NaSc3HgSb2As2 (Cmm2)

NaSc3HgSb2As2 was built from NaY3HgP4 (P-43m; itself a randomly generated crystal) by replacing Y by Sc, then replacing P by Sb, then replacing 50% of the Sb by As in an ordered pattern.

We optimised the atoms and lattice with plane-wave PBE in our DFT code, keeping the symmetry. We then ran the hybrid PBE0 (VASP) on the result. For comparison we relaxed it with the machine-learned potential PET-OMat-S.

Computing times, on virtual CPUs of a shared Intel Xeon (Granite Rapids) server
Method | k-points | One run
PBE (our DFT code) | 4×4×4 | 1.7 min on 1 CPU
revTPSS (VASP) | 4×4×4 | not given
PBE0 (VASP) | 2×2×2 | not given
PET-OMat-S | n/a | under 1 s on 1 CPU
One run is the wall time to compute the 9-atom cell from scratch, at fixed geometry with those k-points, plus any analysis of its bands, orbitals and charges, which differs between methods.

Spin-orbit coupling is left out of the properties listed below, though the crystal holds Hg.

The crystal is orthorhombic, Cmm2 (No. 35), with a = 9.027 Å, b = 9.375 Å, c = 6.483 Å. Its sites are Na 2b (0, 1/2, 0.485); Sb 4e (0, 0.243, 0.247); As 4d (0.258, 0, 0.745); Sc 4c (1/4, 1/4, 0.534), 2b (0, 1/2, 0.988); Hg 2a (0, 0, 0.974). Hg has 2 As at 2.76 and 2 Sb at 2.88 Å.

Property | PBE | PBE0 | PET-OMat-S
Band gap (eV) | 0.17 | 1.46 | n/a
Formation energy (eV/atom) | −0.414 | n/a | −0.407
Volume per atom (Å³) | 30.48 | n/a | 30.51
Bulk modulus (GPa) | 41 | n/a | 40
Shear modulus (GPa) | 12 | n/a | 11

At 0 K, PBE finds no imaginary vibration at the zone centre.